Relaxed structures: R3m NiS(10-11) on I4/mmm Ba4As2O(101)

5 cells of NiS(10-11) on 3 of Ba4As2O(101), with [1-210] along [1-1-1]; the film is strained by +2.0% and −1.9% in the plane and +0.2% along its normal. The learned potential PET-MAD placed the film on the substrate, for up to three pairs of terminations. DFT then relaxed up to 6 Å on each side of the interface, with the rest of the substrate held and the rest of the film rigid, and the same atoms of each slab alone.

The interface (30 As, 60 Ba, 60 Ni, 15 O and 60 S atoms), relaxed in r2SCAN+rVV10:
225
Lattice="2.568 8.9954 0 -15.4082 0 0 0 0 50.4" pbc="T T F"
Ba -12.845 6.995 7.596
Ba -7.709 6.995 7.596
Ba -2.573 6.995 7.596
O -10.277 7.694 7.784
O -5.141 7.694 7.784
O -0.005 7.694 7.784
Ba -12.847 0.966 8.839
Ba -7.711 0.966 8.839
Ba -2.575 0.966 8.839
As -12.837 4.229 9.608
As -7.701 4.229 9.608
As -2.565 4.229 9.608
Ba -10.27 6.248 9.949
Ba -5.134 6.248 9.949
Ba 0.002 6.248 9.949
As -12.846 8.772 10.664
As -7.71 8.772 10.664
As -2.574 8.772 10.664
Ba -10.273 2.93 11.734
Ba -5.137 2.93 11.734
Ba -0.001 2.93 11.734
Ba -12.84 5.865 12.526
O -10.272 5.865 12.526
Ba -7.704 5.865 12.526
O -5.136 5.865 12.526
Ba -2.568 5.865 12.526
O 0 5.865 12.526
Ba -10.272 8.759 13.388
Ba -5.136 8.759 13.388
Ba 0 8.759 13.388
As -12.84 2.888 14.319
As -7.704 2.888 14.319
As -2.568 2.888 14.319
Ba -10.272 5.132 14.987
Ba -5.136 5.132 14.987
Ba 0 5.132 14.987
As -12.84 7.376 15.655
As -7.704 7.376 15.655
As -2.568 7.376 15.655
Ba -10.272 1.505 16.586
Ba -5.136 1.505 16.586
Ba 0 1.505 16.586
Ba -12.84 4.399 17.448
O -10.272 4.399 17.448
Ba -7.704 4.399 17.448
O -5.136 4.399 17.448
Ba -2.568 4.399 17.448
O 0 4.399 17.448
Ba -10.272 7.293 18.31
Ba -5.136 7.293 18.31
Ba 0 7.293 18.31
As -12.84 1.422 19.241
As -7.704 1.422 19.241
As -2.568 1.422 19.241
Ba -10.272 3.666 19.909
Ba -5.136 3.666 19.909
Ba 0 3.666 19.909
As -12.84 5.91 20.578
As -7.704 5.91 20.578
As -2.568 5.91 20.578
Ba -10.272 0.038 21.508
Ba -5.136 0.038 21.508
Ba 0 0.038 21.508
Ba -12.84 2.933 22.371
O -10.272 2.933 22.371
Ba -7.704 2.933 22.371
O -5.136 2.933 22.371
Ba -2.568 2.933 22.371
O 0 2.933 22.371
Ba -10.272 5.827 23.233
Ba -5.136 5.827 23.233
Ba 0 5.827 23.233
As -10.272 8.951 24.163
As -5.136 8.951 24.163
As 0 8.951 24.163
Ba -10.272 2.199 24.832
Ba -5.136 2.199 24.832
Ba 0 2.199 24.832
As -12.84 4.443 25.5
As -7.704 4.443 25.5
As -2.568 4.443 25.5
Ba -12.688 7.644 26.421
Ba -7.679 7.553 26.426
Ba -2.704 7.616 26.357
Ba -2.616 1.297 27.247
Ba -12.738 1.379 27.321
Ba -7.702 1.452 27.429
O -0.035 1.522 27.391
O -5.138 1.652 27.459
O -10.213 1.873 27.601
Ba -0.025 4.218 27.818
Ba -5.089 4.322 27.885
Ba -10.173 4.444 28.013
As -5.1 7.485 28.598
As -0.07 7.329 28.746
As -10.319 7.597 28.836
As -2.458 3.222 29.847
As -13.034 3.312 29.881
Ba -0.049 0.935 30.088
As -7.322 3.62 30.189
Ba -4.981 1.076 30.335
Ba -10.207 1.529 30.431
Ba -2.767 6.293 30.664
Ba -7.551 6.803 30.73
Ba -12.815 6.315 30.798
S -0.01 8.115 30.954
S -9.338 4.388 31.486
S -12.991 1.845 31.669
S -4.921 8.733 31.729
Ni -5.7 3.961 31.809
S -3.502 3.46 31.886
Ni -10.354 5.614 33.033
Ni -0.615 7.516 33.049
Ni -14.54 2.107 33.127
Ni -8.95 0.206 33.221
S -1.032 1.045 33.347
S -5.881 5.65 33.288
S -6.714 2.864 33.402
S -0.172 4.042 33.371
S -12.312 4.675 33.432
S -11.467 7.552 33.356
S -4.332 0.413 33.547
S -8.312 8.194 33.482
Ni -6.497 0.728 33.629
S -9.991 2.125 33.618
S -2.574 6.464 33.61
Ni -4.581 7.383 33.583
Ni -12.768 0.236 33.742
Ni -2.968 2.054 33.712
Ni -12.125 2.526 33.66
Ni -8.659 3.815 33.727
Ni -2.311 4.333 33.735
Ni 1.184 5.616 33.831
Ni 1.846 7.941 33.777
Ni -7.901 6.113 33.884
S -3.858 3.53 35.036
Ni -6.04 4.202 35.049
S 0.258 7.159 35.023
S -13.63 1.731 35.076
Ni -0.477 2.487 35.125
S -9.509 5.341 35.07
Ni -11.791 6.065 35.144
S -5.361 8.874 35.082
Ni -2.013 7.888 35.239
Ni -10.268 0.644 35.255
Ni -12.686 0.168 36.34
Ni -6.349 0.719 36.313
Ni -2.911 2 36.301
Ni -12.012 2.521 36.308
Ni -8.546 3.789 36.307
Ni -2.255 4.319 36.319
Ni -4.426 7.35 36.314
Ni 1.198 5.562 36.368
Ni -7.872 6.136 36.416
Ni 1.865 7.936 36.364
S -5.753 5.693 36.734
S -0.978 1.051 36.793
S -6.608 2.844 36.762
S -0.145 3.937 36.807
S -12.271 4.635 36.803
S -2.513 6.429 36.847
S -11.445 7.525 36.811
S -4.25 0.372 36.852
S -9.905 2.162 36.851
S -8.199 8.221 36.883
S -12.963 1.532 38.041
S -3.204 3.331 38.041
S -8.854 5.13 38.041
S 0.905 6.929 38.041
S -4.745 8.728 38.041
Ni -9.47 0.42 38.293
Ni 0.289 2.219 38.293
Ni -5.361 4.019 38.293
Ni -11.01 5.818 38.293
Ni -1.252 7.617 38.293
Ni -5.413 0.409 39.206
Ni -1.972 1.651 39.202
Ni -11.063 2.208 39.206
Ni -7.622 3.45 39.202
Ni -1.304 4.008 39.206
Ni -13.271 5.249 39.202
Ni -6.954 5.807 39.206
Ni -3.513 7.048 39.202
Ni -12.603 7.606 39.206
Ni -9.162 8.847 39.202
S -3.302 0.04 39.893
S -0.033 0.72 39.892
S -8.952 1.839 39.893
S -5.683 2.519 39.892
S 0.807 3.638 39.893
S -11.332 4.318 39.892
S -4.843 5.437 39.893
S -1.574 6.117 39.892
S -10.492 7.236 39.893
S -7.223 7.916 39.892
S -11.974 1.198 41.059
S -2.216 2.997 41.059
S -7.865 4.796 41.059
S -13.515 6.595 41.059
S -3.757 8.394 41.059
Ni -8.497 0.114 41.393
Ni -14.147 1.913 41.393
Ni -4.388 3.712 41.393
Ni -10.038 5.511 41.393
Ni -0.279 7.31 41.393
Ni -4.447 0.264 41.84
Ni -1.091 1.201 41.839
Ni -10.096 2.063 41.84
Ni -6.741 3 41.839
Ni -0.338 3.862 41.84
Ni -12.39 4.8 41.839
Ni -5.987 5.661 41.84
Ni -2.632 6.599 41.839
Ni -11.637 7.46 41.84
Ni -8.282 8.398 41.839
S -2.574 0.003 42.845
S -14.806 0.303 42.804
S -8.224 1.802 42.845
S -5.047 2.102 42.804
S -13.873 3.601 42.845
S -10.697 3.901 42.804
S -4.115 5.4 42.845
S -0.938 5.7 42.804
S -9.765 7.199 42.845
S -6.588 7.499 42.804

The strained slab of R3m NiS(10-11) alone (60 Ni and 60 S atoms), relaxed in r2SCAN+rVV10:
120
Lattice="2.568 8.9954 0 -15.4082 0 0 0 0 24" pbc="T T F"
S -13.164 1.572 6.497
S -3.405 3.371 6.497
S -9.055 5.17 6.497
S 0.703 6.969 6.497
S -4.947 8.768 6.497
Ni -9.091 0.365 7.747
Ni -14.74 2.164 7.747
Ni -4.982 3.963 7.747
Ni -10.631 5.762 7.747
Ni -0.873 7.561 7.747
S -1.189 1.143 8.122
S -6.838 2.942 8.121
S -12.488 4.741 8.121
S -2.729 6.54 8.121
S -8.379 8.339 8.121
S -4.487 0.429 8.193
Ni -6.634 0.813 8.203
S -10.137 2.228 8.193
Ni -12.283 2.612 8.203
S -0.379 4.027 8.193
Ni -2.525 4.411 8.203
S -6.028 5.826 8.193
Ni -8.175 6.21 8.203
S -11.678 7.625 8.193
Ni 1.584 8.009 8.203
Ni -12.913 0.292 8.264
Ni -3.154 2.091 8.263
Ni -8.804 3.89 8.263
Ni 0.955 5.69 8.263
Ni -4.695 7.489 8.264
S -13.661 1.768 9.728
S -3.902 3.567 9.728
S -9.552 5.366 9.728
S 0.207 7.165 9.728
S -5.443 8.964 9.728
Ni -10.266 0.669 9.868
Ni -0.507 2.468 9.868
Ni -6.157 4.268 9.868
Ni -11.806 6.066 9.868
Ni -2.048 7.866 9.868
Ni -12.668 0.19 10.912
Ni -6.357 0.736 10.929
Ni -2.909 1.989 10.912
Ni -12.007 2.535 10.929
Ni -8.559 3.789 10.912
Ni -2.248 4.334 10.929
Ni 1.199 5.588 10.912
Ni -7.898 6.133 10.929
Ni -4.45 7.387 10.912
Ni 1.86 7.932 10.929
S -4.258 0.377 11.475
S -1.006 1.028 11.479
S -9.907 2.175 11.475
S -6.656 2.827 11.479
S -0.149 3.975 11.475
S -12.306 4.626 11.479
S -5.799 5.774 11.475
S -2.547 6.425 11.479
S -11.448 7.573 11.475
S -8.197 8.224 11.479
S -12.933 1.532 12.659
S -3.174 3.331 12.659
S -8.824 5.13 12.659
S 0.934 6.929 12.659
S -4.715 8.728 12.659
Ni -9.44 0.42 12.911
Ni 0.319 2.219 12.911
Ni -5.331 4.018 12.911
Ni -10.981 5.817 12.911
Ni -1.222 7.617 12.911
Ni -5.383 0.409 13.824
Ni -1.942 1.651 13.82
Ni -11.033 2.208 13.824
Ni -7.592 3.45 13.82
Ni -1.274 4.007 13.824
Ni -13.241 5.249 13.82
Ni -6.924 5.806 13.824
Ni -3.483 7.048 13.82
Ni -12.574 7.606 13.824
Ni -9.133 8.847 13.82
S -3.272 0.04 14.511
S -0.003 0.72 14.51
S -8.922 1.839 14.511
S -5.653 2.519 14.51
S 0.837 3.638 14.511
S -11.303 4.318 14.51
S -4.813 5.437 14.511
S -1.544 6.117 14.51
S -10.463 7.236 14.511
S -7.194 7.916 14.51
S -11.945 1.198 15.677
S -2.186 2.997 15.677
S -7.836 4.796 15.677
S -13.485 6.595 15.677
S -3.727 8.394 15.677
Ni -8.467 0.114 16.011
Ni -14.117 1.913 16.011
Ni -4.358 3.712 16.011
Ni -10.008 5.511 16.011
Ni -0.249 7.31 16.011
Ni -4.417 0.263 16.458
Ni -1.061 1.201 16.457
Ni -10.066 2.062 16.458
Ni -6.711 3 16.457
Ni -0.308 3.862 16.458
Ni -12.361 4.799 16.457
Ni -5.958 5.661 16.458
Ni -2.602 6.598 16.457
Ni -11.607 7.46 16.458
Ni -8.252 8.398 16.457
S -14.776 0.303 17.422
S -5.017 2.102 17.422
S -10.667 3.901 17.422
S -0.908 5.7 17.422
S -6.558 7.499 17.422
S -2.544 0.003 17.463
S -8.194 1.802 17.463
S -13.844 3.601 17.463
S -4.085 5.4 17.463
S -9.735 7.199 17.463

The interface (30 As, 60 Ba, 60 Ni, 15 O and 60 S atoms), relaxed in r2SCAN+rVV10:
225
Lattice="2.568 8.9954 0 -15.4082 0 0 0 0 50.4" pbc="T T F"
Ba -12.849 1.162 7.375
Ba -7.713 1.162 7.375
Ba -2.577 1.162 7.375
Ba -10.275 6.144 8.162
Ba -5.139 6.144 8.162
Ba -0.003 6.144 8.162
As -12.845 4.04 8.29
As -7.709 4.04 8.29
As -2.573 4.04 8.29
As -12.849 8.78 9.026
As -7.713 8.78 9.026
As -2.577 8.78 9.026
Ba -10.278 2.876 10.269
Ba -5.142 2.876 10.269
Ba -0.006 2.876 10.269
O -10.276 5.985 10.729
O -5.14 5.985 10.729
O -0.004 5.985 10.729
Ba -12.844 5.905 10.924
Ba -7.708 5.905 10.924
Ba -2.572 5.905 10.924
Ba -10.279 8.682 11.671
Ba -5.143 8.682 11.671
Ba -0.007 8.682 11.671
As -12.84 2.888 12.7
As -7.704 2.888 12.7
As -2.568 2.888 12.7
Ba -10.272 5.132 13.368
Ba -5.136 5.132 13.368
Ba 0 5.132 13.368
As -12.84 7.376 14.036
As -7.704 7.376 14.036
As -2.568 7.376 14.036
Ba -10.272 1.505 14.967
Ba -5.136 1.505 14.967
Ba 0 1.505 14.967
Ba -12.84 4.399 15.829
O -10.272 4.399 15.829
Ba -7.704 4.399 15.829
O -5.136 4.399 15.829
Ba -2.568 4.399 15.829
O 0 4.399 15.829
Ba -10.272 7.293 16.691
Ba -5.136 7.293 16.691
Ba 0 7.293 16.691
As -12.84 1.422 17.622
As -7.704 1.422 17.622
As -2.568 1.422 17.622
Ba -10.272 3.666 18.29
Ba -5.136 3.666 18.29
Ba 0 3.666 18.29
As -12.84 5.91 18.959
As -7.704 5.91 18.959
As -2.568 5.91 18.959
Ba -10.272 0.038 19.889
Ba -5.136 0.038 19.889
Ba 0 0.038 19.889
Ba -12.84 2.933 20.751
O -10.272 2.933 20.751
Ba -7.704 2.933 20.751
O -5.136 2.933 20.751
Ba -2.568 2.933 20.751
O 0 2.933 20.751
Ba -10.272 5.827 21.613
Ba -5.136 5.827 21.613
Ba 0 5.827 21.613
As -10.272 8.951 22.544
As -5.136 8.951 22.544
As 0 8.951 22.544
Ba -10.272 2.199 23.213
Ba -5.136 2.199 23.213
Ba 0 2.199 23.213
As -12.84 4.443 23.881
As -7.704 4.443 23.881
As -2.568 4.443 23.881
Ba -12.84 7.568 24.812
Ba -7.704 7.568 24.812
Ba -2.568 7.568 24.812
O -5.137 1.055 25.452
O -10.24 1.131 25.611
O -0.007 1.103 25.552
Ba -12.781 1.423 25.632
Ba -2.544 1.423 25.611
Ba -7.75 1.442 25.724
Ba -0.061 4.453 26.518
Ba -5.113 4.573 26.612
Ba -10.227 4.541 26.724
As -0.073 7.507 27.35
As -10.196 7.629 27.375
As -5.132 7.587 27.65
Ba -5.073 0.742 28.006
Ba 0.063 0.706 28.197
As -12.857 3.138 28.322
As -2.568 3.169 28.408
As -7.627 3.32 28.42
Ba -10.245 0.807 28.543
Ba -2.778 6.514 30.134
O 2.216 8.182 30.119
Ba -13.601 5.799 30.176
O -2.295 8.915 30.312
Ba -7.192 6.178 30.443
O -8.236 8.456 30.627
Ba -2.425 0.618 30.796
Ba -10.753 8.082 30.793
Ba -6.449 1.723 31.013
S -10.011 5.191 31.886
S -14.171 1.796 32.018
S -4.281 3.696 31.966
Ni -10.618 0.416 32.21
S -0.301 6.817 32.151
S -5.941 8.931 32.203
Ni -11.551 5.761 33.27
Ni -1.832 7.712 33.327
Ni -0.292 2.232 33.404
Ni -5.878 4.075 33.377
S -10.978 2.13 33.587
S -7.775 2.997 33.739
S -13.388 4.721 33.678
S -6.988 5.946 33.74
Ni -9.145 6.275 33.725
S -3.673 6.668 33.676
S -12.62 7.67 33.651
S -9.384 8.433 33.671
S -5.402 0.57 33.817
S -2.155 1.186 33.829
Ni -9.748 3.912 33.758
Ni -13.923 0.379 33.874
Ni -4.088 2.252 33.85
Ni -13.139 2.605 33.857
S -1.31 4.098 33.868
Ni -3.419 4.54 33.878
Ni 0.636 8.023 33.886
Ni -7.559 0.873 34.006
Ni -5.647 7.588 33.967
Ni 0.093 5.685 34.059
S -10.52 5.426 35.227
S -9.044 0.053 35.328
S -14.628 1.862 35.327
S -4.882 3.694 35.304
S -0.809 7.243 35.333
Ni -11.209 0.746 35.356
Ni -7.174 4.389 35.44
Ni -12.768 6.136 35.373
Ni -1.501 2.575 35.528
Ni -3.067 7.998 35.475
Ni -13.674 0.284 36.523
Ni -3.942 2.107 36.516
Ni -12.989 2.626 36.543
Ni -9.581 3.896 36.481
Ni -3.261 4.45 36.536
Ni -8.938 6.23 36.507
Ni -5.492 7.502 36.534
Ni 0.834 8.028 36.546
Ni -7.413 0.849 36.552
Ni 0.2 5.672 36.569
S -10.89 2.243 36.986
S -13.267 4.735 37.023
S -12.452 7.643 37
S -9.189 8.337 37.02
S -5.3 0.495 37.09
S -2.045 1.128 37.112
S -7.678 2.952 37.065
S -1.168 4.083 37.112
S -6.837 5.877 37.061
S -3.571 6.543 37.068
S -13.969 1.64 38.259
S -4.21 3.439 38.259
S -9.86 5.239 38.259
S -0.101 7.038 38.259
S -5.751 8.837 38.259
Ni -10.475 0.529 38.511
Ni -0.717 2.328 38.511
Ni -6.367 4.127 38.511
Ni -12.016 5.926 38.511
Ni -2.258 7.725 38.511
Ni -6.419 0.518 39.424
Ni -2.978 1.759 39.42
Ni -12.068 2.317 39.424
Ni -8.627 3.559 39.42
Ni -2.31 4.116 39.424
Ni 1.131 5.358 39.42
Ni -7.96 5.915 39.424
Ni -4.519 7.157 39.42
Ni 1.799 7.714 39.424
Ni -10.168 8.956 39.42
S -4.308 0.148 40.111
S -1.039 0.829 40.11
S -9.957 1.947 40.111
S -6.689 2.628 40.11
S -0.199 3.747 40.111
S -12.338 4.427 40.11
S -5.848 5.546 40.111
S -2.58 6.226 40.11
S -11.498 7.345 40.111
S -8.229 8.025 40.11
S -12.98 1.307 41.278
S -3.222 3.106 41.278
S -8.871 4.905 41.278
S 0.887 6.704 41.278
S -4.763 8.503 41.278
Ni -9.503 0.223 41.611
Ni 0.256 2.022 41.611
Ni -5.394 3.821 41.611
Ni -11.043 5.62 41.611
Ni -1.285 7.419 41.611
Ni -5.452 0.372 42.059
Ni -2.097 1.31 42.058
Ni -11.102 2.171 42.059
Ni -7.747 3.109 42.058
Ni -1.343 3.97 42.059
Ni -13.396 4.908 42.058
Ni -6.993 5.769 42.059
Ni -3.638 6.707 42.058
Ni -12.643 7.569 42.059
Ni -9.287 8.506 42.058
S -0.403 0.412 43.023
S -6.053 2.211 43.023
S -11.702 4.01 43.023
S -1.944 5.809 43.023
S -7.593 7.608 43.023
S -3.58 0.112 43.064
S -9.23 1.911 43.064
S 0.529 3.71 43.064
S -5.121 5.509 43.064
S -10.77 7.308 43.064
